Relaxed structures from a DFT study of an interstitial N2 molecule in amorphous In-Ga-Zn oxide (In:Ga:Zn = 5:1:3)

They can include metastable forms and reference structures, such as a clean host or a free molecule. Learned potentials proposed many of the starting structures, and made any amorphous part.

A periodic cell (Ga8In40N2O96Zn24), relaxed in r2SCAN:
170
Lattice="12.9704 0 0 0 12.9704 0 0 0 12.9704" pbc="T T T"
O 10.781 7 0.09
O 10.306 2.723 0.211
O 0.305 4.566 0.176
In 11.152 4.849 0.529
O 10.544 10.056 0.536
Zn 12.176 11.234 0.478
Zn 3.859 4.58 0.658
O 2.743 6.193 0.86
O 7.488 1.518 1.009
In 7.316 4.348 1.003
O 10.976 12.797 0.976
O 2.267 0.612 1.134
Zn 4.298 0.755 1.103
In 1.138 2.767 1.084
In 4.052 7.862 1.094
O 5.886 8.952 1.23
In 2.795 11.213 1.297
O 4.77 11.837 1.522
Zn 7.53 7.888 1.623
O 2.595 9.194 1.593
Zn 9.245 2.139 1.694
O 0.645 11.276 1.822
In 6.551 10.756 2.014
O 7.287 6.115 2.195
In 0.564 9.062 2.175
Ga 10.159 9.867 2.26
O 10.575 5.137 2.484
O 12.888 1.819 2.638
O 4.32 4.511 2.62
O 8.391 9.379 2.623
O 7.925 3.413 2.697
O 0.573 7.056 2.843
In 11.396 0.282 2.877
O 4.863 1.414 2.877
Zn 6.872 1.623 2.922
O 1.746 3.859 2.87
In 2.337 5.903 3.016
O 6.992 12.505 3.039
In 1.387 0.205 3.07
O 4.26 7.189 3.132
O 11.522 8.94 3.108
Zn 5.633 5.746 3.29
O 9.718 1.338 3.417
O 10.325 11.338 3.408
O 2.929 11.842 3.496
In 3.585 2.874 3.687
In 8.749 5.111 3.759
In 11.681 6.526 3.751
In 4.903 12.436 3.877
O 5.556 10.361 4.019
In 8.643 12.496 4.22
O 9.627 6.959 4.309
O 12.75 12.506 4.306
O 0.871 9.73 4.354
O 2.087 1.609 4.471
In 0.413 3.027 4.454
In 4.812 8.488 4.655
In 8.711 8.815 4.696
In 11.912 10.504 4.721
O 12.26 4.738 4.811
O 6.712 5.257 4.785
O 7.301 1.382 5.002
Zn 2.282 10.967 5.05
O 2.213 6.271 5.153
O 6.851 8.151 5.171
O 8.812 3.718 5.431
O 8.111 10.792 5.433
In 1.423 8.138 5.55
In 9.898 2.003 5.557
O 4.521 3.122 5.556
O 3.295 9.442 5.735
O 10.076 12.884 5.697
In 6.666 3.336 5.751
O 12.487 7.242 5.783
O 10.344 9.474 5.946
O 12.011 2.077 5.974
Zn 6.244 10.669 5.952
O 5.156 12.445 6.004
O 1.52 3.664 6.238
In 12.942 0.235 6.336
In 6.691 6.587 6.504
O 4.674 7.244 6.49
O 1.885 12.207 6.512
In 0.207 5.283 6.617
Zn 6.745 0.476 6.689
O 12.301 11.2 6.736
Ga 3.144 3.047 6.789
Zn 3.215 6.05 6.815
N 9.86 6.301 6.779
N 9.983 5.219 6.931
Zn 11.204 8.083 6.901
In 9.634 11.281 6.923
Zn 3.691 12.683 7.396
O 6.863 4.742 7.484
O 1.534 8.848 7.559
O 6.718 2.145 7.748
O 5.807 9.971 7.726
O 9.686 1.897 7.778
O 7.901 12.28 7.831
O 2.99 1.579 7.86
O 3.611 4.493 7.942
In 3.776 9.176 7.858
In 1.029 10.853 7.969
Zn 8.302 3.287 8.101
O 1.458 6.223 8.091
O 7.856 7.43 8.159
O 12.059 4.518 8.298
O 0.103 0.957 8.436
In 11.602 2.506 8.406
Zn 5.319 4.592 8.681
O 11.394 7.695 8.726
O 3.005 11.031 8.706
O 10.458 11.776 8.708
Zn 6.48 8.495 8.941
O 4.958 12.814 8.988
Ga 1.677 1.651 9.139
O 4.679 7.812 9.193
In 6.577 11.371 9.239
Zn 2.173 4.871 9.34
In 0.642 7.89 9.27
In 9.216 0.356 9.39
Zn 5.915 1.468 9.391
O 9.227 4.373 9.381
Zn 7.939 5.862 9.365
Zn 9.428 8.506 9.562
In 11.162 5.786 9.739
O 0.253 10.098 9.769
O 1.228 3.278 9.862
O 7.814 9.654 10.132
O 6.259 5.354 10.164
O 7.303 0.188 10.314
O 10.603 1.782 10.328
O 4.823 2.898 10.286
In 11.534 11.157 10.313
O 9.372 6.795 10.468
O 2.265 8.487 10.511
In 3.731 11.935 10.524
O 2.512 0.848 10.649
Ga 3.706 7.362 10.692
O 5.302 10.621 10.768
O 2.814 5.753 10.931
O 12.774 6.934 11.022
O 10.638 9.314 10.987
Ga 6.131 3.892 11.226
O 7.487 2.671 11.347
In 9.429 3.407 11.266
O 11.314 4.437 11.32
O 9.847 12.248 11.297
Zn 0.06 3.493 11.373
Ga 3.688 2.078 11.515
Zn 1.403 9.857 11.536
O 12.626 12.185 11.752
O 4.779 7.806 12.104
Ga 11.787 8.203 12.083
In 6.232 9.335 12.054
In 9.074 10.436 12.084
O 2.455 11.386 12.126
Zn 1.324 0.165 12.234
O 4.847 0.763 12.204
In 11.215 0.891 12.22
In 6.992 0.459 12.337
Zn 1.408 5.975 12.292
Ga 9.108 6.848 12.278
O 0.179 1.824 12.397
O 8.791 5.069 12.683
O 8.084 8.311 12.697
O 2.945 3.048 12.87
O 5.615 4.362 12.901
O 0.117 9.198 12.914
O 7.3 11.209 12.933

A periodic cell (Ga8In40N2O96Zn24), relaxed in HSE06:
170
Lattice="12.9704 0 0 0 12.9704 0 0 0 12.9704" pbc="T T T"
O 2.927 3.014 0.03
O 10.89 7.032 0.083
O 10.254 2.664 0.158
O 0.299 4.569 0.154
O 7.405 10.955 0.166
In 11.164 4.857 0.487
Zn 12.251 11.246 0.507
Zn 3.794 4.635 0.642
In 7.296 4.355 0.691
O 10.657 10.027 0.656
O 7.526 1.026 0.772
O 2.695 6.267 0.874
O 11.062 12.795 1.001
O 2.184 0.554 1.121
Zn 4.141 0.762 1.089
In 1.055 2.789 1.109
In 4.061 7.879 1.097
O 5.913 8.9 1.286
In 2.842 11.204 1.269
O 4.86 11.831 1.3
Zn 9.113 1.949 1.532
Zn 7.592 7.9 1.628
O 2.635 9.217 1.647
O 0.708 11.251 1.857
O 7.373 6.067 2.045
In 0.599 9.085 2.225
In 6.483 10.697 2.179
Zn 6.703 1.521 2.417
O 7.715 3.274 2.373
Ga 10.183 9.891 2.36
O 10.674 5.146 2.453
O 4.267 4.536 2.598
O 12.872 1.81 2.656
O 8.411 9.383 2.687
O 4.79 1.407 2.829
In 11.351 0.295 2.92
O 1.714 3.884 2.868
O 0.593 7.099 2.907
In 2.345 5.925 3.027
In 1.373 0.172 3.061
Zn 5.67 5.753 3.099
O 4.306 7.206 3.123
O 11.57 9.004 3.195
O 6.877 12.553 3.162
O 9.618 1.286 3.342
In 8.796 5.149 3.485
O 10.291 11.365 3.477
O 3.006 11.875 3.474
In 3.557 2.908 3.659
In 11.715 6.512 3.799
In 4.892 12.54 4.026
O 5.506 10.396 4.1
O 9.655 6.978 4.246
O 12.751 12.504 4.3
In 8.583 12.563 4.283
O 2.099 1.601 4.414
In 0.41 3.025 4.444
O 0.894 9.75 4.418
O 6.76 5.295 4.586
In 4.856 8.445 4.696
In 8.754 8.818 4.749
O 12.326 4.757 4.84
In 11.921 10.528 4.769
O 8.931 3.746 5.019
Zn 2.337 10.956 5.03
O 2.3 6.311 5.144
O 6.9 8.159 5.189
O 7.517 1.386 5.371
In 6.824 3.367 5.38
In 9.861 2.014 5.51
O 4.606 3.033 5.48
O 8.108 10.831 5.486
In 1.44 8.124 5.553
O 10.11 12.897 5.689
O 12.526 7.226 5.819
O 3.341 9.421 5.757
O 12 2.06 5.905
O 10.342 9.484 6.027
Zn 6.246 10.749 6.012
O 5.175 12.539 6.103
O 1.586 3.668 6.167
In 12.947 0.253 6.323
In 6.761 6.493 6.399
O 4.785 7.183 6.477
O 1.882 12.179 6.516
In 0.266 5.256 6.649
Ga 3.196 3.016 6.715
N 9.923 6.201 6.741
N 9.941 5.116 6.848
Zn 3.312 6.017 6.807
O 12.291 11.251 6.765
Zn 11.235 8.075 6.934
In 9.619 11.348 6.934
Zn 6.677 0.652 6.967
O 7.053 4.574 7.157
Zn 3.664 12.706 7.458
O 1.541 8.859 7.555
O 9.633 1.927 7.704
O 2.95 1.583 7.825
O 5.763 10.05 7.773
O 3.74 4.412 7.865
In 3.726 9.25 7.867
In 1.008 10.846 7.972
O 7.868 12.325 7.965
Zn 8.271 3.248 8.117
O 1.574 6.171 8.078
O 7.838 7.368 8.099
O 6.561 2.248 8.178
O 12.07 4.457 8.282
O 0.066 1.045 8.409
In 11.499 2.491 8.375
Zn 5.554 4.047 8.356
O 11.588 7.542 8.696
Zn 6.428 8.437 8.777
O 2.973 11.063 8.77
O 10.386 11.736 8.754
Ga 1.647 1.708 9.108
O 4.937 12.827 9.066
In 0.696 7.812 9.239
O 4.624 7.947 9.196
Zn 2.41 4.849 9.334
Zn 7.937 5.841 9.344
In 6.525 11.394 9.309
O 9.218 4.354 9.392
In 9.15 0.282 9.518
In 11.168 5.744 9.711
Zn 9.203 8.55 9.738
O 0.217 10.091 9.748
Zn 5.862 1.429 9.78
O 6.163 5.284 9.78
O 1.385 3.318 9.935
O 7.582 9.588 10.152
O 10.478 1.746 10.325
In 11.513 11.12 10.316
O 4.711 2.94 10.427
O 9.374 6.787 10.446
O 7.285 0.235 10.513
O 2.245 8.497 10.477
O 2.415 0.855 10.625
In 3.69 11.994 10.582
Ga 3.702 7.411 10.683
O 2.88 5.786 10.957
O 10.609 9.283 11.014
O 12.857 6.918 11.051
Ga 5.875 4.195 11.175
O 5.476 11.047 11.165
In 9.381 3.421 11.284
Zn 0.091 3.506 11.349
O 11.322 4.399 11.27
O 9.856 12.155 11.341
Ga 3.517 2.11 11.537
Zn 1.388 9.87 11.488
O 7.357 3.242 11.747
O 12.588 12.184 11.736
O 4.731 7.978 12.083
Ga 11.882 8.2 12.066
In 6.292 9.332 12.081
O 2.422 11.38 12.124
Zn 1.266 0.164 12.227
O 4.648 0.737 12.166
In 11.184 0.881 12.23
Zn 1.394 6.035 12.277
Ga 9.23 6.886 12.283
In 9.2 10.416 12.284
O 0.141 1.841 12.396
In 6.561 12.775 12.443
O 8.166 8.307 12.696
O 5.502 4.917 12.809
O 9.018 5.14 12.763
O 0.165 9.224 12.911
